Relaxed structures from a DFT study of an adlayer of CN on Si-terminated NbSi2(10-12)

They can include metastable forms and reference structures, such as a clean host or a free molecule. Learned potentials proposed many of the starting structures, and made any amorphous part.

A slab (C12N12Nb27Si60), relaxed in rev-vdW-DF2 with the first 45 atoms held:
111
Lattice="14.3393 0 0 -4.658 10.7008 0 0 0 25" pbc="T T F"
Si 10.837 1.617 6
Si 6.56 2.243 6.037
Si -0.275 5.184 6
Si 9.787 5.81 6.037
Si 2.952 8.751 6
Si -1.325 9.377 6.037
Si 13.782 0.504 6.487
Si 2.67 4.071 6.487
Si 5.897 7.638 6.487
Nb 8.364 0.541 6.881
Si 4.105 1.081 6.863
Nb 11.592 4.108 6.881
Si 7.332 4.648 6.863
Nb 0.479 7.674 6.881
Si 10.559 8.215 6.863
Nb 0.284 2.986 7.313
Nb 3.511 6.553 7.313
Nb 6.738 10.12 7.313
Nb 1.702 0.082 7.744
Nb 4.929 3.648 7.744
Nb 8.156 7.215 7.744
Si 9.119 3.031 7.763
Si -1.993 6.598 7.763
Si 1.234 10.165 7.763
Si 12.238 1.901 8.138
Si 1.126 5.468 8.138
Si 4.353 9.035 8.138
Si 6.803 2.023 8.588
Si 2.526 2.649 8.626
Si 10.03 5.59 8.588
Si 5.753 6.216 8.626
Si -1.082 9.157 8.588
Si 8.981 9.783 8.626
Si 9.748 0.911 9.076
Si -1.364 4.478 9.076
Si 1.863 8.045 9.076
Nb 4.331 0.947 9.47
Si 0.071 1.487 9.451
Nb 7.558 4.514 9.47
Si 3.298 5.054 9.451
Nb 10.785 8.081 9.47
Si 6.525 8.621 9.451
Nb 10.589 3.393 9.901
Nb -0.523 6.96 9.901
Nb 2.704 10.526 9.901
Nb 11.989 0.492 10.296
Si 5.081 3.456 10.321
Nb 0.878 4.055 10.296
Si 8.295 7.038 10.336
Nb 4.107 7.627 10.292
Si -2.8 10.597 10.345
Si 8.263 2.252 10.696
Si 11.475 5.833 10.691
Si 0.382 9.402 10.725
Si 2.731 2.438 11.221
Si 12.813 3.035 11.186
Si 1.714 6.605 11.191
Si 4.928 10.164 11.193
Si 5.959 5.993 11.263
Si 9.191 9.568 11.253
Si 5.802 1.353 11.595
Si -2.101 8.552 11.645
Si 8.965 4.98 11.655
Nb 0.346 1.373 12.095
Nb 3.574 4.958 12.064
Nb 6.791 8.534 12.058
Si 10.474 1.917 12.171
Si -0.667 5.465 12.165
Si 2.552 9.083 12.206
Nb 3.455 0.254 12.406
Nb 6.687 3.726 12.353
Nb 9.935 7.337 12.392
Si 12.043 0.24 12.946
Nb 7.999 0.871 12.935
Si 0.877 3.784 12.945
Nb 11.189 4.471 12.913
Si 4.151 7.376 12.924
Nb 0.12 8.042 12.941
Si 8.997 3.233 13.597
Si -2.102 6.796 13.633
Si 4.678 2.921 13.722
C 13.324 1.17 13.912
C 2.263 4.578 13.875
C 5.476 8.249 13.895
Si 1.119 10.635 13.901
Si -1.252 3.021 13.993
Si 2.024 6.446 13.991
Si 5.241 10.093 14.025
N 3.505 4.091 14.097
Si 8.083 6.872 14.086
N 6.732 7.822 14.138
C 10.549 8.373 14.083
Si 1.651 0.003 14.247
C 7.163 4.681 14.153
N 0.235 0.852 14.27
C 4.332 1.152 14.279
N 3.148 0.645 14.621
N -3.352 9.136 14.935
C 8.484 2.116 14.981
N 7.603 5.404 15.033
C 11.646 5.659 14.967
C 0.538 9.254 14.989
N 0.052 8.209 15.306
N 7.905 1.186 15.45
N 11.016 4.73 15.376
C -0.471 3.519 15.62
C 2.821 6.937 15.609
C 6.06 10.57 15.636
N 0.092 3.961 16.541
N 3.38 7.374 16.535
N 11.31 0.27 16.558

A slab (C12N12Nb27Si60), relaxed in rev-vdW-DF2 with the first 45 atoms held:
111
Lattice="14.3393 0 0 -4.658 10.7008 0 0 0 25" pbc="T T F"
Si 10.837 1.617 6
Si 6.56 2.243 6.037
Si -0.275 5.184 6
Si 9.787 5.81 6.037
Si 2.952 8.751 6
Si -1.325 9.377 6.037
Si 13.782 0.504 6.487
Si 2.67 4.071 6.487
Si 5.897 7.638 6.487
Nb 8.364 0.541 6.881
Si 4.105 1.081 6.863
Nb 11.592 4.108 6.881
Si 7.332 4.648 6.863
Nb 0.479 7.674 6.881
Si 10.559 8.215 6.863
Nb 0.284 2.986 7.313
Nb 3.511 6.553 7.313
Nb 6.738 10.12 7.313
Nb 1.702 0.082 7.744
Nb 4.929 3.648 7.744
Nb 8.156 7.215 7.744
Si 9.119 3.031 7.763
Si -1.993 6.598 7.763
Si 1.234 10.165 7.763
Si 12.238 1.901 8.138
Si 1.126 5.468 8.138
Si 4.353 9.035 8.138
Si 6.803 2.023 8.588
Si 2.526 2.649 8.626
Si 10.03 5.59 8.588
Si 5.753 6.216 8.626
Si -1.082 9.157 8.588
Si 8.981 9.783 8.626
Si 9.748 0.911 9.076
Si -1.364 4.478 9.076
Si 1.863 8.045 9.076
Nb 4.331 0.947 9.47
Si 0.071 1.487 9.451
Nb 7.558 4.514 9.47
Si 3.298 5.054 9.451
Nb 10.785 8.081 9.47
Si 6.525 8.621 9.451
Nb 10.589 3.393 9.901
Nb -0.523 6.96 9.901
Nb 2.704 10.526 9.901
Nb 11.99 0.491 10.296
Si 5.08 3.457 10.322
Nb 0.878 4.055 10.297
Si 8.294 7.038 10.335
Nb 4.107 7.627 10.292
Si -2.8 10.596 10.344
Si 8.263 2.252 10.696
Si 11.475 5.832 10.691
Si 0.382 9.402 10.724
Si 2.73 2.436 11.22
Si 12.811 3.033 11.194
Si 1.714 6.606 11.19
Si 4.928 10.165 11.193
Si 5.957 5.994 11.266
Si 9.191 9.567 11.251
Si 5.801 1.352 11.595
Si -2.101 8.552 11.646
Si 8.963 4.98 11.656
Nb 0.351 1.367 12.089
Nb 3.57 4.958 12.067
Nb 6.792 8.539 12.058
Si 10.472 1.923 12.17
Si -0.67 5.469 12.163
Si 2.552 9.083 12.207
Nb 3.454 0.253 12.405
Nb 6.686 3.726 12.354
Nb 9.934 7.338 12.388
Si 12.039 0.256 12.948
Nb 7.997 0.872 12.936
Si 0.867 3.783 12.947
Nb 11.186 4.473 12.915
Si 4.155 7.378 12.924
Nb 0.119 8.041 12.941
Si 8.995 3.233 13.598
Si -2.104 6.797 13.634
Si 4.674 2.918 13.718
C 13.322 1.187 13.912
C 2.256 4.575 13.876
C 5.478 8.251 13.895
Si 1.117 10.634 13.9
Si -1.242 3.038 14.018
Si 2.026 6.446 13.985
Si 5.243 10.096 14.024
N 3.499 4.088 14.095
Si 8.083 6.872 14.083
N 6.735 7.826 14.138
C 10.543 8.374 14.08
Si 1.649 0.002 14.242
C 7.161 4.682 14.153
N 0.231 0.843 14.252
C 4.33 1.149 14.279
N 3.146 0.642 14.622
N -3.359 9.137 14.933
C 8.486 2.116 14.982
N 7.601 5.406 15.033
C 11.623 5.667 14.964
C 0.539 9.253 14.99
N 0.055 8.207 15.308
N 10.972 4.752 15.372
N 7.911 1.184 15.451
N -0.588 3.467 15.6
C 2.82 6.93 15.607
C 6.059 10.572 15.637
N 3.374 7.355 16.542
N 11.309 0.271 16.559
C -0.062 3.856 16.589

A slab (C12N12Nb27Si60), relaxed in rev-vdW-DF2 with the first 45 atoms held:
111
Lattice="14.3393 0 0 -4.658 10.7008 0 0 0 25" pbc="T T F"
Si 10.837 1.617 6
Si 6.56 2.243 6.037
Si -0.275 5.184 6
Si 9.787 5.81 6.037
Si 2.952 8.751 6
Si -1.325 9.377 6.037
Si 13.782 0.504 6.487
Si 2.67 4.071 6.487
Si 5.897 7.638 6.487
Nb 8.364 0.541 6.881
Si 4.105 1.081 6.863
Nb 11.592 4.108 6.881
Si 7.332 4.648 6.863
Nb 0.479 7.674 6.881
Si 10.559 8.215 6.863
Nb 0.284 2.986 7.313
Nb 3.511 6.553 7.313
Nb 6.738 10.12 7.313
Nb 1.702 0.082 7.744
Nb 4.929 3.648 7.744
Nb 8.156 7.215 7.744
Si 9.119 3.031 7.763
Si -1.993 6.598 7.763
Si 1.234 10.165 7.763
Si 12.238 1.901 8.138
Si 1.126 5.468 8.138
Si 4.353 9.035 8.138
Si 6.803 2.023 8.588
Si 2.526 2.649 8.626
Si 10.03 5.59 8.588
Si 5.753 6.216 8.626
Si -1.082 9.157 8.588
Si 8.981 9.783 8.626
Si 9.748 0.911 9.076
Si -1.364 4.478 9.076
Si 1.863 8.045 9.076
Nb 4.331 0.947 9.47
Si 0.071 1.487 9.451
Nb 7.558 4.514 9.47
Si 3.298 5.054 9.451
Nb 10.785 8.081 9.47
Si 6.525 8.621 9.451
Nb 10.589 3.393 9.901
Nb -0.523 6.96 9.901
Nb 2.704 10.526 9.901
Nb 11.995 0.491 10.284
Nb 4.114 7.617 10.318
Si 5.114 3.454 10.384
Nb 0.895 4.064 10.371
Si 8.334 6.984 10.368
Si -2.751 10.589 10.369
Si 8.232 2.249 10.709
Si 11.43 5.827 10.703
Si 0.34 9.389 10.706
Si 4.971 10.117 11.147
Si 2.747 2.426 11.175
Si 12.827 3.037 11.15
Si 5.946 5.987 11.234
Si 1.728 6.59 11.156
Si 9.138 9.518 11.188
Si 5.77 1.239 11.559
Si 8.959 4.784 11.589
Si -2.166 8.364 11.618
Nb 3.535 4.956 12.017
Si -0.738 5.554 11.999
Nb 6.81 8.498 12.011
Si 10.428 1.907 12.089
Si 2.551 9.085 12.129
Nb 0.222 1.382 12.181
Nb 3.294 0.172 12.712
Nb 6.576 3.74 12.702
Nb 9.829 7.233 12.675
Si 12.108 0.252 12.854
Nb 7.953 0.891 12.927
Nb 11.18 4.406 12.898
Nb 0.042 8.048 12.911
Si 4.052 7.389 13.006
Si 0.512 3.856 13.139
Si -3.758 9.805 13.179
Si 4.113 2.701 13.306
Si 7.364 6.247 13.334
Si 5.32 10.046 13.726
Si 8.903 3.306 13.811
Si 1.974 6.478 13.759
Si -2.133 6.77 13.819
Si 0.985 10.477 13.811
C 1.507 1.431 13.893
C 2.062 4.61 13.897
C 5.477 8.195 13.926
Si 12.686 2.38 13.992
N 3.284 4.059 13.996
C 6.429 2.25 14.135
C 9.672 5.755 14.137
N 6.734 7.698 14.095
C -1.172 4.184 14.214
C -1.494 9.357 14.157
C 9.567 8.538 14.356
C 6.063 4.879 14.526
N -1.863 5.231 14.621
N 6.405 1.138 14.711
N 2.443 1.425 14.653
N 9.648 4.659 14.742
N -1.502 8.224 14.688
N 9.143 1.857 14.818
N 1.216 9.036 14.824
C 9.419 0.67 14.941
C 1.454 7.844 14.981
N 9.817 9.55 14.969
N 5.785 5.251 15.609
C 12.324 1.73 15.688
N 12.106 1.288 16.746

A slab (C12N12Nb27Si60), relaxed in rev-vdW-DF2 with the first 45 atoms held:
111
Lattice="14.3393 0 0 -4.658 10.7008 0 0 0 25" pbc="T T F"
Si 10.837 1.617 6
Si 6.56 2.243 6.037
Si -0.275 5.184 6
Si 9.787 5.81 6.037
Si 2.952 8.751 6
Si -1.325 9.377 6.037
Si 13.782 0.504 6.487
Si 2.67 4.071 6.487
Si 5.897 7.638 6.487
Nb 8.364 0.541 6.881
Si 4.105 1.081 6.863
Nb 11.592 4.108 6.881
Si 7.332 4.648 6.863
Nb 0.479 7.674 6.881
Si 10.559 8.215 6.863
Nb 0.284 2.986 7.313
Nb 3.511 6.553 7.313
Nb 6.738 10.12 7.313
Nb 1.702 0.082 7.744
Nb 4.929 3.648 7.744
Nb 8.156 7.215 7.744
Si 9.119 3.031 7.763
Si -1.993 6.598 7.763
Si 1.234 10.165 7.763
Si 12.238 1.901 8.138
Si 1.126 5.468 8.138
Si 4.353 9.035 8.138
Si 6.803 2.023 8.588
Si 2.526 2.649 8.626
Si 10.03 5.59 8.588
Si 5.753 6.216 8.626
Si -1.082 9.157 8.588
Si 8.981 9.783 8.626
Si 9.748 0.911 9.076
Si -1.364 4.478 9.076
Si 1.863 8.045 9.076
Nb 4.331 0.947 9.47
Si 0.071 1.487 9.451
Nb 7.558 4.514 9.47
Si 3.298 5.054 9.451
Nb 10.785 8.081 9.47
Si 6.525 8.621 9.451
Nb 10.589 3.393 9.901
Nb -0.523 6.96 9.901
Nb 2.704 10.526 9.901
Nb 11.994 0.49 10.284
Nb 4.114 7.619 10.316
Si 5.111 3.461 10.389
Nb 0.899 4.063 10.373
Si 8.333 6.985 10.369
Si -2.76 10.578 10.351
Si 8.225 2.252 10.713
Si 11.43 5.824 10.703
Si 0.336 9.391 10.702
Si 1.732 6.583 11.148
Si 4.968 10.117 11.149
Si 2.796 2.438 11.175
Si 12.835 3.036 11.151
Si 5.947 5.99 11.241
Si 9.147 9.523 11.198
Si 5.747 1.253 11.578
Si 8.952 4.783 11.599
Si -2.174 8.356 11.612
Nb 3.537 4.962 12.028
Si -0.732 5.542 11.998
Nb 6.814 8.503 12.011
Si 10.43 1.91 12.092
Si 2.549 9.087 12.122
Nb 0.257 1.383 12.209
Nb 3.31 0.14 12.626
Nb 6.569 3.735 12.705
Nb 9.827 7.235 12.681
Si 12.111 0.261 12.86
Nb 7.945 0.897 12.931
Nb 11.187 4.404 12.901
Nb 0.036 8.046 12.903
Si 4.057 7.401 12.999
Si 0.561 3.873 13.151
Si -3.736 9.811 13.201
Si 7.361 6.255 13.34
Si 4.031 2.692 13.431
Si 1.975 6.507 13.746
Si 5.32 10.057 13.727
C 1.664 1.542 13.77
Si 8.9 3.305 13.807
Si -2.131 6.775 13.814
Si 0.997 10.456 13.772
C 2.094 4.66 13.92
C 5.478 8.206 13.925
Si 12.722 2.389 13.993
C 6.359 2.237 14.126
N 3.35 4.175 14.054
C 9.673 5.752 14.138
N 6.732 7.707 14.101
C -1.506 9.372 14.129
C -1.153 4.198 14.209
N 2.719 1.612 14.41
C 9.587 8.541 14.367
C 6.18 4.88 14.563
N -1.85 5.238 14.622
N 6.364 1.123 14.702
N 9.647 4.655 14.74
N -1.507 8.241 14.67
N 9.126 1.859 14.824
N 1.204 9.04 14.828
C 9.406 0.672 14.945
C 1.444 7.85 14.985
N 9.848 9.546 14.988
C 12.35 1.751 15.691
N 5.991 5.221 15.676
N 12.118 1.314 16.748

A slab (C16N16Nb27Si60), relaxed in rev-vdW-DF2 with the first 45 atoms held:
119
Lattice="14.3393 0 0 -4.658 10.7008 0 0 0 25" pbc="T T F"
Si 10.837 1.617 6
Si 6.56 2.243 6.037
Si -0.275 5.184 6
Si 9.787 5.81 6.037
Si 2.952 8.751 6
Si -1.325 9.377 6.037
Si 13.782 0.504 6.487
Si 2.67 4.071 6.487
Si 5.897 7.638 6.487
Nb 8.364 0.541 6.881
Si 4.105 1.081 6.863
Nb 11.592 4.108 6.881
Si 7.332 4.648 6.863
Nb 0.479 7.674 6.881
Si 10.559 8.215 6.863
Nb 0.284 2.986 7.313
Nb 3.511 6.553 7.313
Nb 6.738 10.12 7.313
Nb 1.702 0.082 7.744
Nb 4.929 3.648 7.744
Nb 8.156 7.215 7.744
Si 9.119 3.031 7.763
Si -1.993 6.598 7.763
Si 1.234 10.165 7.763
Si 12.238 1.901 8.138
Si 1.126 5.468 8.138
Si 4.353 9.035 8.138
Si 6.803 2.023 8.588
Si 2.526 2.649 8.626
Si 10.03 5.59 8.588
Si 5.753 6.216 8.626
Si -1.082 9.157 8.588
Si 8.981 9.783 8.626
Si 9.748 0.911 9.076
Si -1.364 4.478 9.076
Si 1.863 8.045 9.076
Nb 4.331 0.947 9.47
Si 0.071 1.487 9.451
Nb 7.558 4.514 9.47
Si 3.298 5.054 9.451
Nb 10.785 8.081 9.47
Si 6.525 8.621 9.451
Nb 10.589 3.393 9.901
Nb -0.523 6.96 9.901
Nb 2.704 10.526 9.901
Nb 11.986 0.461 10.325
Si 8.316 6.968 10.324
Si 5.102 3.452 10.41
Nb 0.891 4.074 10.373
Nb 4.104 7.628 10.359
Si -2.749 10.563 10.394
Si 8.228 2.277 10.744
Si 11.434 5.835 10.719
Si 0.247 9.412 10.721
Si 9.262 9.606 11.049
Si 6.013 6.025 11.066
Si 4.967 10.12 11.139
Si 12.847 3.008 11.155
Si 1.735 6.578 11.24
Si 2.874 2.487 11.264
Si 5.837 1.094 11.534
Si 9.003 4.825 11.555
Si -2.251 8.418 11.741
Si 2.369 8.93 11.868
Si -0.786 5.575 12.034
Nb 3.647 5.006 12.061
Nb 6.782 8.385 12.072
Nb 0.295 1.346 12.2
Si 10.448 1.853 12.151
Nb 9.719 7.372 12.418
Nb 3.361 0.14 12.626
Nb 6.61 3.774 12.657
Nb 0.028 7.969 12.846
Si 12.343 0.029 12.941
Nb 8.095 0.762 12.879
Nb 11.176 4.534 13.022
C 5.854 6.073 13.031
Si 4.479 7.48 13.029
Si 0.743 4.017 13.08
C 5.657 0.948 13.424
C 8.556 9.035 13.548
Si -3.968 9.796 13.509
C 1.651 1.55 13.726
Si 3.852 2.791 13.689
Si 8.981 3.183 13.703
C 2.404 9.067 13.737
Si 5.518 10.124 13.75
N 5.514 2.37 13.773
Si 12.73 2.368 13.833
N 7.937 7.884 13.845
C 2.229 4.915 13.885
N 6.762 5.471 13.878
N 10.869 6.586 14.065
C -1.285 9.358 14.149
C -0.976 4.116 14.152
N 3.455 4.365 14.186
C 9.766 5.81 14.194
Si -1.717 6.647 14.248
N 3.166 7.86 14.196
N 2.727 1.607 14.38
Si 1.8 6.687 14.367
Si 8.053 6.338 14.675
Si 1.716 10.493 14.718
N -1.275 8.297 14.809
C 8.389 1.907 14.906
N -1.621 4.993 14.894
N 7.707 0.938 15.206
C -3.849 9.763 15.357
C 11.962 1.929 15.463
C 5.599 9.537 15.501
C 1.335 6.643 16.16
C 0.809 10.238 16.28
N 11.364 1.7 16.439
C 7.751 6.339 16.473
N -3.865 9.659 16.519
N 5.601 9.063 16.568
N 0.849 6.559 17.217
N 0.172 10.174 17.253
N 7.643 6.235 17.627

A slab (C16N16Nb27Si60), relaxed in rev-vdW-DF2 with the first 45 atoms held:
119
Lattice="14.3393 0 0 -4.658 10.7008 0 0 0 25" pbc="T T F"
Si 10.837 1.617 6
Si 6.56 2.243 6.037
Si -0.275 5.184 6
Si 9.787 5.81 6.037
Si 2.952 8.751 6
Si -1.325 9.377 6.037
Si 13.782 0.504 6.487
Si 2.67 4.071 6.487
Si 5.897 7.638 6.487
Nb 8.364 0.541 6.881
Si 4.105 1.081 6.863
Nb 11.592 4.108 6.881
Si 7.332 4.648 6.863
Nb 0.479 7.674 6.881
Si 10.559 8.215 6.863
Nb 0.284 2.986 7.313
Nb 3.511 6.553 7.313
Nb 6.738 10.12 7.313
Nb 1.702 0.082 7.744
Nb 4.929 3.648 7.744
Nb 8.156 7.215 7.744
Si 9.119 3.031 7.763
Si -1.993 6.598 7.763
Si 1.234 10.165 7.763
Si 12.238 1.901 8.138
Si 1.126 5.468 8.138
Si 4.353 9.035 8.138
Si 6.803 2.023 8.588
Si 2.526 2.649 8.626
Si 10.03 5.59 8.588
Si 5.753 6.216 8.626
Si -1.082 9.157 8.588
Si 8.981 9.783 8.626
Si 9.748 0.911 9.076
Si -1.364 4.478 9.076
Si 1.863 8.045 9.076
Nb 4.331 0.947 9.47
Si 0.071 1.487 9.451
Nb 7.558 4.514 9.47
Si 3.298 5.054 9.451
Nb 10.785 8.081 9.47
Si 6.525 8.621 9.451
Nb 10.589 3.393 9.901
Nb -0.523 6.96 9.901
Nb 2.704 10.526 9.901
Nb 11.984 0.463 10.326
Si 8.297 6.959 10.296
Si 5.104 3.464 10.408
Nb 0.899 4.064 10.388
Nb 4.111 7.639 10.433
Si -2.772 10.562 10.409
Si 8.264 2.265 10.719
Si 11.425 5.834 10.709
Si 0.242 9.43 10.71
Si 9.241 9.575 11.049
Si 12.847 2.977 11.147
Si 6.056 6.008 11.122
Si 4.946 10.166 11.14
Si 2.886 2.496 11.281
Si 1.733 6.6 11.279
Si 5.845 1.201 11.516
Si 8.965 4.845 11.581
Si -2.254 8.417 11.711
Si 2.331 8.98 11.887
Si -0.815 5.612 12.014
Nb 6.796 8.489 11.972
Nb 3.676 5.002 12.074
Si 10.457 1.868 12.17
Nb 0.239 1.275 12.263
Nb 9.727 7.348 12.371
Nb 3.344 0.143 12.611
Nb 6.65 3.845 12.64
Nb 0.016 7.998 12.835
Nb 8.05 0.795 12.903
Si 12.248 0.015 12.95
Nb 11.224 4.497 13.007
Si 0.618 4.016 13.073
Si 4.36 7.813 13.213
C 5.614 1.082 13.414
C 5.571 5.348 13.492
C 8.38 8.752 13.6
Si 10.074 9.69 13.617
Si 3.752 2.689 13.72
N 7.788 7.545 13.65
C 1.611 1.391 13.78
N 5.436 2.461 13.841
Si 8.99 3.171 13.766
C 2.139 9.159 13.753
Si 5.446 10.085 13.807
Si 12.698 2.31 13.903
C 2.105 4.917 13.863
N 4.833 6.271 13.863
N 3.205 4.207 14.14
C 9.795 5.722 14.117
N 10.816 6.566 14.087
C -1.374 9.326 14.094
C -1.001 4.045 14.213
Si 7.905 5.811 14.165
Si -1.74 6.616 14.213
N 2.959 8.039 14.261
N 2.684 1.463 14.431
Si 1.741 6.711 14.385
Si 1.552 10.607 14.719
N -1.337 8.267 14.764
N -1.683 4.966 14.862
C 8.33 1.909 14.961
N 7.625 0.95 15.234
C -3.95 9.684 15.432
C 11.861 1.899 15.504
C 5.691 9.557 15.561
C 7.355 5.71 15.921
C 1.208 6.596 16.153
C 0.601 10.397 16.261
N 11.229 1.724 16.47
N 5.816 9.098 16.627
N -3.808 9.665 16.59
N 7.021 5.514 17.02
N 0.674 6.47 17.183
N -0.048 10.32 17.224

A slab (C17N17Nb27Si60), relaxed in rev-vdW-DF2 with the first 45 atoms held:
121
Lattice="14.3393 0 0 -4.658 10.7008 0 0 0 25" pbc="T T F"
Si 10.837 1.617 6
Si 6.56 2.243 6.037
Si -0.275 5.184 6
Si 9.787 5.81 6.037
Si 2.952 8.751 6
Si -1.325 9.377 6.037
Si 13.782 0.504 6.487
Si 2.67 4.071 6.487
Si 5.897 7.638 6.487
Nb 8.364 0.541 6.881
Si 4.105 1.081 6.863
Nb 11.592 4.108 6.881
Si 7.332 4.648 6.863
Nb 0.479 7.674 6.881
Si 10.559 8.215 6.863
Nb 0.284 2.986 7.313
Nb 3.511 6.553 7.313
Nb 6.738 10.12 7.313
Nb 1.702 0.082 7.744
Nb 4.929 3.648 7.744
Nb 8.156 7.215 7.744
Si 9.119 3.031 7.763
Si -1.993 6.598 7.763
Si 1.234 10.165 7.763
Si 12.238 1.901 8.138
Si 1.126 5.468 8.138
Si 4.353 9.035 8.138
Si 6.803 2.023 8.588
Si 2.526 2.649 8.626
Si 10.03 5.59 8.588
Si 5.753 6.216 8.626
Si -1.082 9.157 8.588
Si 8.981 9.783 8.626
Si 9.748 0.911 9.076
Si -1.364 4.478 9.076
Si 1.863 8.045 9.076
Nb 4.331 0.947 9.47
Si 0.071 1.487 9.451
Nb 7.558 4.514 9.47
Si 3.298 5.054 9.451
Nb 10.785 8.081 9.47
Si 6.525 8.621 9.451
Nb 10.589 3.393 9.901
Nb -0.523 6.96 9.901
Nb 2.704 10.526 9.901
Si 8.302 6.966 10.303
Nb 11.994 0.49 10.351
Si 5.098 3.464 10.411
Nb 0.907 4.051 10.376
Nb 4.12 7.644 10.446
Si -2.778 10.563 10.399
Si 8.253 2.256 10.748
Si 11.444 5.845 10.676
Si 0.248 9.43 10.694
Si 6.073 6.039 11.144
Si 9.23 9.574 11.075
Si 12.835 2.944 11.194
Si 1.739 6.581 11.242
Si 4.939 10.204 11.175
Si 2.868 2.465 11.287
Si 5.835 1.205 11.512
Si 8.951 4.826 11.626
Si -2.264 8.408 11.672
Si 2.343 8.96 11.862
Si -0.801 5.609 11.995
Nb 6.824 8.587 12.023
Nb 3.675 4.987 12.072
Nb 0.348 1.211 12.159
Si 10.338 2.025 12.229
Nb 9.769 7.304 12.36
Nb 3.353 0.095 12.606
Nb 6.639 3.839 12.645
Nb 0.019 7.966 12.786
Nb 11.301 4.505 12.936
Si 12.122 0.483 13.015
Nb 7.973 0.729 12.977
Si 0.469 3.838 13.063
Si 4.31 7.788 13.253
C 5.551 1.017 13.387
C 5.556 5.325 13.514
N 7.798 7.483 13.621
C 8.404 8.656 13.643
Si 9.984 9.666 13.635
Si 3.737 2.616 13.73
C 2.025 9.018 13.72
C 1.621 1.299 13.754
C 1.997 4.783 13.797
Si 5.388 10.037 13.812
N 5.412 2.387 13.88
N 4.807 6.239 13.888
C 9.804 5.607 14.006
N 10.818 6.489 14.041
C -1.387 9.217 14.037
Si 8.677 3.012 14.141
N 3.129 4.134 14.072
Si 7.915 5.722 14.097
C -1.093 3.755 14.217
Si -1.736 6.479 14.174
Si 1.653 6.588 14.318
N 2.864 7.939 14.264
N 2.682 1.379 14.431
Si 1.283 10.408 14.648
N -1.728 4.822 14.731
N -1.327 8.13 14.676
Si 12.786 2.021 14.774
C 7.831 1.73 15.236
C 10.179 2.829 15.24
N 7.369 0.616 15.3
C -3.873 9.379 15.393
N 11.22 2.411 15.612
C 5.809 9.886 15.612
C 7.418 5.745 15.879
C 1.095 6.424 16.079
C -0.459 1.527 16.156
C 0.288 10.219 16.17
N -3.681 8.983 16.473
N 6.098 9.887 16.744
N 0.32 1.425 17.017
N 7.118 5.665 17.002
N 0.535 6.265 17.09
N -0.293 10.203 17.178

A slab (C17N17Nb27Si60), relaxed in rev-vdW-DF2 with the first 45 atoms held:
121
Lattice="14.3393 0 0 -4.658 10.7008 0 0 0 25" pbc="T T F"
Si 10.837 1.617 6
Si 6.56 2.243 6.037
Si -0.275 5.184 6
Si 9.787 5.81 6.037
Si 2.952 8.751 6
Si -1.325 9.377 6.037
Si 13.782 0.504 6.487
Si 2.67 4.071 6.487
Si 5.897 7.638 6.487
Nb 8.364 0.541 6.881
Si 4.105 1.081 6.863
Nb 11.592 4.108 6.881
Si 7.332 4.648 6.863
Nb 0.479 7.674 6.881
Si 10.559 8.215 6.863
Nb 0.284 2.986 7.313
Nb 3.511 6.553 7.313
Nb 6.738 10.12 7.313
Nb 1.702 0.082 7.744
Nb 4.929 3.648 7.744
Nb 8.156 7.215 7.744
Si 9.119 3.031 7.763
Si -1.993 6.598 7.763
Si 1.234 10.165 7.763
Si 12.238 1.901 8.138
Si 1.126 5.468 8.138
Si 4.353 9.035 8.138
Si 6.803 2.023 8.588
Si 2.526 2.649 8.626
Si 10.03 5.59 8.588
Si 5.753 6.216 8.626
Si -1.082 9.157 8.588
Si 8.981 9.783 8.626
Si 9.748 0.911 9.076
Si -1.364 4.478 9.076
Si 1.863 8.045 9.076
Nb 4.331 0.947 9.47
Si 0.071 1.487 9.451
Nb 7.558 4.514 9.47
Si 3.298 5.054 9.451
Nb 10.785 8.081 9.47
Si 6.525 8.621 9.451
Nb 10.589 3.393 9.901
Nb -0.523 6.96 9.901
Nb 2.704 10.526 9.901
Nb 11.984 0.49 10.284
Si 8.31 6.948 10.326
Nb 4.094 7.633 10.339
Si 5.115 3.427 10.427
Nb 0.89 4.082 10.376
Si -2.76 10.562 10.375
Si 11.419 5.838 10.716
Si 0.243 9.428 10.707
Si 8.242 2.25 10.819
Si 5.954 5.937 11.04
Si 9.202 9.592 11.076
Si 12.831 3.055 11.182
Si 1.73 6.574 11.239
Si 4.963 10.13 11.212
Si 2.868 2.471 11.252
Si 5.907 1.124 11.53
Si 9.004 4.75 11.674
Si -2.205 8.365 11.658
Si 2.354 8.926 11.829
Nb 3.638 4.984 12.046
Si -0.803 5.602 12.024
Nb 6.708 8.303 11.984
Nb 0.318 1.412 12.168
Si 10.49 1.808 12.283
Nb 9.718 7.464 12.398
Nb 3.344 0.138 12.607
Nb 6.629 3.78 12.728
Si 12.452 0.135 12.783
Nb 0.024 7.983 12.824
C 5.847 6.169 12.991
Si 4.364 7.414 12.952
Nb 8.192 0.638 13.061
Si 0.701 4.013 13.101
Nb 11.252 4.58 13.108
Si -3.695 9.807 13.299
C 5.667 0.948 13.397
C 1.659 1.54 13.72
Si 3.857 2.783 13.686
C 2.354 9.04 13.69
N 5.508 2.344 13.812
Si 12.733 2.37 13.848
N 6.738 5.561 13.847
N 7.991 8.142 13.78
C 7.27 9.37 13.838
C 2.209 4.894 13.881
C 9.674 5.91 14.022
N 10.825 6.631 14.037
Si 8.701 3.03 14.066
N 3.101 7.837 14.147
C -1.309 9.367 14.135
N 3.435 4.352 14.179
Si -1.761 6.673 14.176
C -0.934 4.07 14.27
N 2.732 1.594 14.375
Si 1.757 6.656 14.351
Si 7.998 6.548 14.563
Si 5.66 10.005 14.596
Si 1.49 10.35 14.662
N -1.61 5.051 14.832
N -1.323 8.292 14.777
C -4.116 9.779 15.104
C 8.007 1.73 15.242
N 7.509 0.634 15.348
C 11.883 1.494 15.328
C 9.927 3.612 15.328
N 11.121 0.646 15.644
C 5.176 8.815 15.934
C 1.289 6.647 16.145
N 9.859 9.734 16.211
C 0.492 10.171 16.186
N 10.581 3.868 16.268
C 7.873 6.556 16.386
N 4.882 8.042 16.754
N 0.79 6.608 17.199
N -0.12 10.239 17.174
N 7.909 6.475 17.546
